Relaxed structures: Cu11Sb3 with Ni on 4 of 22 Cu sites and Pb on 1 of 6 Sb sites

The cell and atoms relaxed within their starting symmetry. The learned potential PET-MAD chose the sites of any additives.

The crystal (Cu18Ni4PbSb5), relaxed in r2SCAN:
{"group": "Cm", "cell": {"a": 9.29, "b": 8.55, "c": 9.919, "beta": 104.1}, "sites": [["Cu", "2a", 0.0591, 0, 0.5608], ["Cu", "2a", 0.0629, 0.5, 0.564], ["Cu", "2a", 0.1353, 0, 0.8614], ["Cu", "2a", 0.1387, 0.5, 0.8584], ["Cu", "2a", 0.2711, 0, 0.4245], ["Cu", "2a", 0.2744, 0.5, 0.428], ["Cu", "2a", 0.3996, 0, 0.004], ["Cu", "2a", 0.4014, 0.5, 0.0018], ["Cu", "4b", 0.032, 0.2452, 0.7008], ["Cu", "4b", 0.1721, 0.2509, 0.2954], ["Cu", "4b", 0.2238, 0.2528, 0.5579], ["Cu", "4b", 0.2932, 0.2517, 0.8638], ["Cu", "4b", 0.4409, 0.2487, 0.4357], ["Ni", "2a", 0.1969, 0, 0.1464], ["Ni", "2a", 0.1978, 0.5, 0.1441], ["Ni", "4b", 0.3713, 0.25, 0.1462], ["Pb", "2a", 0.3481, 0, 0.7106], ["Sb", "2a", 0.3477, 0.5, 0.7116], ["Sb", "2a", 0.4793, 0.5, 0.2796], ["Sb", "2a", 0.4812, 0, 0.2807], ["Sb", "4b", 0.0899, 0.251, 0.0122]]}
